Relaxed structures: Fm-3m CdF2(110) on Cmc21 Si2N2O(110)

4 cells of CdF2(110) on 3 of Si2N2O(110), with [001] along [1-10]; the film is strained by −3.0% and −4.4% in the plane and +4.7% along its normal. The learned potential PET-MAD placed the film on the substrate, for up to three pairs of terminations. DFT then relaxed up to 6 Å on each side of the interface, with the rest of the substrate held and the rest of the film rigid, and the same atoms of each slab alone.

The interface (40 Cd, 80 F, 48 N, 24 O and 48 Si atoms), relaxed in r2SCAN+rVV10:
240
Lattice="0 5.2174 0 -14.5465 0 0 0 0 50.4" pbc="T T F"
N -13.819 2.259 6.708
N -8.97 2.259 6.708
N -4.121 2.259 6.708
Si -12.316 2.621 7.125
Si -7.467 2.621 7.125
Si -2.618 2.621 7.125
O -11.732 4.103 7.235
O -6.883 4.103 7.235
O -2.034 4.103 7.235
N -11.366 1.462 7.867
N -6.517 1.462 7.867
N -1.668 1.462 7.867
Si -14.519 1.683 8.108
Si -9.67 1.683 8.108
Si -4.821 1.683 8.108
Si -12.12 0.007 8.388
Si -7.272 0.007 8.388
Si -2.423 0.007 8.388
N -13.802 0.19 8.676
N -8.953 0.19 8.676
N -4.104 0.19 8.676
O -14.326 2.77 9.343
O -9.477 2.77 9.343
O -4.628 2.77 9.343
Si -9.701 4.314 9.793
Si -4.852 4.314 9.793
Si -0.003 4.314 9.793
N -11.379 4.71 9.852
N -6.53 4.71 9.852
N -1.681 4.71 9.852
N -13.799 4.506 11.332
N -8.95 4.506 11.332
N -4.102 4.506 11.332
Si -12.126 4.879 11.396
Si -7.277 4.879 11.396
Si -2.429 4.879 11.396
O -11.867 1.174 11.926
O -7.019 1.174 11.926
O -2.17 1.174 11.926
N -11.373 3.775 12.487
N -6.524 3.775 12.487
N -1.675 3.775 12.487
Si -9.699 4.005 12.803
Si -4.85 4.005 12.803
Si -0.001 4.005 12.803
Si -12.123 2.328 13.04
Si -7.274 2.328 13.04
Si -2.425 2.328 13.04
N -13.797 2.558 13.356
N -8.948 2.558 13.356
N -4.1 2.558 13.356
O -14.292 5.16 13.917
O -9.443 5.16 13.917
O -4.594 5.16 13.917
Si -9.699 1.455 14.452
Si -4.85 1.455 14.452
Si -0.001 1.455 14.452
N -11.373 1.84 14.517
N -6.524 1.84 14.517
N -1.675 1.84 14.517
N -13.797 1.605 15.994
N -8.948 1.605 15.994
N -4.1 1.605 15.994
Si -12.123 1.991 16.059
Si -7.274 1.991 16.059
Si -2.425 1.991 16.059
O -11.867 3.503 16.594
O -7.019 3.503 16.594
O -2.17 3.503 16.594
N -11.373 0.887 17.155
N -6.524 0.887 17.155
N -1.675 0.887 17.155
Si -9.699 1.118 17.471
Si -4.85 1.118 17.471
Si -0.001 1.118 17.471
Si -12.123 4.658 17.709
Si -7.274 4.658 17.709
Si -2.425 4.658 17.709
N -13.797 4.888 18.025
N -8.948 4.888 18.025
N -4.1 4.888 18.025
O -14.292 2.272 18.585
O -9.443 2.272 18.585
O -4.594 2.272 18.585
Si -14.544 3.783 19.127
Si -9.704 3.785 19.118
Si -4.848 3.78 19.109
N -6.522 4.147 19.171
N -11.377 4.192 19.205
N -1.669 4.183 19.189
N -4.087 3.912 20.645
N -13.799 3.916 20.686
N -8.944 3.916 20.655
Si -7.267 4.295 20.711
Si -2.416 4.309 20.735
Si -12.12 4.304 20.765
O -6.987 0.596 21.202
O -2.145 0.576 21.336
O -11.901 0.564 21.404
N -11.368 3.167 21.818
N -6.515 3.192 21.806
N -1.668 3.184 21.805
Si -9.691 3.37 22.107
Si -4.839 3.389 22.1
Si -0.008 3.411 22.149
Si -7.237 1.716 22.356
Si -2.403 1.754 22.441
Si -12.078 1.75 22.521
N -8.912 1.933 22.643
N -4.09 1.963 22.708
N -13.774 2.012 22.823
O -9.434 4.504 23.249
O -4.522 4.533 23.207
O -14.333 4.557 23.319
Si -9.697 0.814 23.678
Si -4.918 0.802 23.66
Si -0.128 0.87 23.763
N -6.516 1.213 23.8
N -11.247 1.369 23.949
N -1.689 1.415 23.94
F -8.982 0.849 25.16
F -4.35 0.78 25.198
F -13.974 0.891 25.231
Cd -6.841 2.424 25.534
F -12.169 4.274 25.63
F -1.404 4.264 25.648
Cd -2.733 2.442 25.657
Cd -14.049 3.186 25.706
Cd -10.794 2.549 25.754
F -4.815 3.369 25.808
F -8.716 3.472 25.837
F -0.866 2.035 27.122
F -12.674 2.079 27.164
F -6.745 0.926 27.269
F -10.175 1.183 27.547
F -3.353 1.148 27.553
F -6.77 3.492 27.639
Cd -4.959 4.831 27.55
Cd -8.548 4.883 27.597
F -10.45 3.73 27.732
F -3.078 3.669 27.703
Cd -12.085 5.212 27.682
Cd -1.47 5.176 27.705
F -14.042 4.296 27.79
Cd -14.034 2.547 29.472
F -8.535 1.018 29.56
F -4.992 1.005 29.561
F -12.271 1.141 29.628
F -1.242 1.14 29.625
Cd -10.394 2.396 29.61
Cd -6.755 2.354 29.62
Cd -3.138 2.379 29.597
F -8.564 3.696 29.624
F -4.956 3.692 29.615
F -12.192 3.792 29.635
F -1.338 3.781 29.637
F -14.035 1.124 31.582
F -10.398 1.124 31.582
F -6.762 1.124 31.582
F -3.125 1.124 31.582
F -14.034 3.678 31.582
F -10.398 3.678 31.582
F -6.761 3.678 31.582
F -3.125 3.678 31.582
Cd -12.216 5.01 31.582
Cd -8.58 5.01 31.582
Cd -4.943 5.01 31.582
Cd -1.306 5.01 31.582
F -12.216 1.069 33.572
F -8.58 1.069 33.572
F -4.943 1.069 33.572
F -1.306 1.069 33.572
Cd -14.035 2.401 33.572
Cd -10.398 2.401 33.572
Cd -6.761 2.401 33.572
Cd -3.125 2.401 33.572
F -12.217 3.733 33.572
F -8.58 3.733 33.572
F -4.943 3.733 33.572
F -1.307 3.733 33.572
F -14.035 1.124 35.562
F -10.398 1.124 35.562
F -6.762 1.124 35.562
F -3.125 1.124 35.562
F -14.034 3.678 35.562
F -10.398 3.678 35.562
F -6.761 3.678 35.562
F -3.125 3.678 35.562
Cd -12.216 5.01 35.562
Cd -8.58 5.01 35.562
Cd -4.943 5.01 35.562
Cd -1.306 5.01 35.562
F -12.216 1.069 37.553
F -8.58 1.069 37.553
F -4.943 1.069 37.553
F -1.306 1.069 37.553
Cd -14.035 2.401 37.552
Cd -10.398 2.401 37.552
Cd -6.761 2.401 37.552
Cd -3.125 2.401 37.552
F -12.217 3.733 37.552
F -8.58 3.733 37.552
F -4.943 3.733 37.552
F -1.307 3.733 37.552
F -14.035 1.128 39.541
F -10.399 1.128 39.541
F -6.762 1.128 39.541
F -3.125 1.128 39.541
F -14.035 3.673 39.539
F -10.398 3.673 39.539
F -6.761 3.673 39.539
F -3.125 3.673 39.539
Cd -12.216 5.01 39.513
Cd -8.579 5.01 39.513
Cd -4.943 5.01 39.513
Cd -1.306 5.01 39.513
F -12.213 1.079 41.485
F -8.576 1.079 41.485
F -4.94 1.079 41.485
F -1.303 1.079 41.485
F -12.212 3.72 41.483
F -8.575 3.72 41.483
F -4.939 3.72 41.483
F -1.302 3.72 41.483
Cd -14.032 2.401 41.606
Cd -10.395 2.401 41.606
Cd -6.758 2.401 41.606
Cd -3.122 2.401 41.606
Cd -12.216 5.007 43.363
Cd -8.579 5.007 43.363
Cd -4.942 5.007 43.363
Cd -1.306 5.007 43.363
F -14.037 1.076 43.552
F -10.4 1.076 43.552
F -6.763 1.076 43.552
F -3.127 1.076 43.552
F -14.034 3.721 43.551
F -10.397 3.721 43.551
F -6.761 3.721 43.551
F -3.124 3.721 43.551

The strained slab of Fm-3m CdF2(110) alone (40 Cd and 80 F atoms), relaxed in r2SCAN+rVV10:
120
Lattice="0 5.2174 0 -14.5465 0 0 0 0 32" pbc="T T F"
F -12.2 1.117 7.024
F -8.563 1.116 7.024
F -4.927 1.117 7.024
F -1.29 1.117 7.024
F -12.2 3.686 7.024
F -8.563 3.686 7.024
F -4.927 3.686 7.023
F -1.29 3.685 7.023
Cd -14.018 2.401 7.208
Cd -10.382 2.401 7.208
Cd -6.745 2.401 7.208
Cd -3.109 2.401 7.208
Cd -12.2 5.01 8.976
Cd -8.564 5.01 8.976
Cd -4.927 5.01 8.976
Cd -1.29 5.01 8.976
F -14.018 1.115 9.082
F -10.382 1.115 9.081
F -6.745 1.115 9.081
F -3.108 1.115 9.081
F -14.018 3.687 9.082
F -10.382 3.687 9.081
F -6.745 3.687 9.081
F -3.108 3.687 9.082
F -12.2 1.063 11.024
F -8.563 1.063 11.024
F -4.926 1.063 11.024
F -1.29 1.063 11.024
F -12.2 3.741 11.024
F -8.563 3.741 11.024
F -4.926 3.741 11.024
F -1.29 3.741 11.024
Cd -14.018 2.402 11.061
Cd -10.381 2.402 11.061
Cd -6.745 2.402 11.061
Cd -3.108 2.402 11.061
F -14.019 1.125 13.015
F -10.382 1.125 13.015
F -6.746 1.125 13.015
F -3.109 1.125 13.015
F -14.018 3.679 13.016
F -10.382 3.679 13.016
F -6.745 3.679 13.016
F -3.108 3.679 13.016
Cd -12.2 5.011 13.015
Cd -8.564 5.011 13.015
Cd -4.927 5.011 13.015
Cd -1.29 5.011 13.015
F -12.2 1.071 15.006
F -8.563 1.071 15.006
F -4.927 1.071 15.006
F -1.29 1.071 15.006
Cd -14.019 2.402 15.005
Cd -10.382 2.402 15.005
Cd -6.745 2.402 15.005
Cd -3.109 2.402 15.005
F -12.201 3.734 15.005
F -8.564 3.734 15.005
F -4.927 3.734 15.005
F -1.291 3.734 15.005
F -14.019 1.125 16.995
F -10.382 1.125 16.995
F -6.746 1.125 16.995
F -3.109 1.125 16.995
F -14.018 3.679 16.996
F -10.382 3.679 16.996
F -6.745 3.679 16.996
F -3.108 3.679 16.996
Cd -12.2 5.011 16.996
Cd -8.564 5.011 16.996
Cd -4.927 5.011 16.996
Cd -1.29 5.011 16.996
F -12.2 1.071 18.986
F -8.563 1.071 18.986
F -4.927 1.071 18.986
F -1.29 1.071 18.986
Cd -14.019 2.402 18.986
Cd -10.382 2.402 18.986
Cd -6.745 2.402 18.986
Cd -3.109 2.402 18.986
F -12.201 3.734 18.986
F -8.564 3.734 18.986
F -4.927 3.734 18.986
F -1.291 3.734 18.986
Cd -12.2 5.011 20.946
Cd -8.563 5.011 20.946
Cd -4.927 5.011 20.946
Cd -1.29 5.011 20.946
F -14.019 1.129 20.974
F -10.382 1.129 20.974
F -6.746 1.129 20.974
F -3.109 1.129 20.974
F -14.019 3.674 20.972
F -10.382 3.674 20.972
F -6.745 3.674 20.972
F -3.109 3.674 20.972
F -12.197 1.08 22.918
F -8.56 1.08 22.918
F -4.923 1.08 22.918
F -1.287 1.08 22.918
F -12.196 3.721 22.916
F -8.559 3.721 22.916
F -4.923 3.721 22.916
F -1.286 3.721 22.916
Cd -14.015 2.402 23.039
Cd -10.379 2.402 23.039
Cd -6.742 2.402 23.039
Cd -3.106 2.402 23.039
Cd -12.2 5.008 24.797
Cd -8.563 5.008 24.797
Cd -4.926 5.008 24.797
Cd -1.29 5.008 24.797
F -14.021 1.077 24.985
F -10.384 1.077 24.985
F -6.747 1.077 24.985
F -3.111 1.077 24.985
F -14.018 3.723 24.984
F -10.381 3.723 24.984
F -6.745 3.723 24.984
F -3.108 3.723 24.984
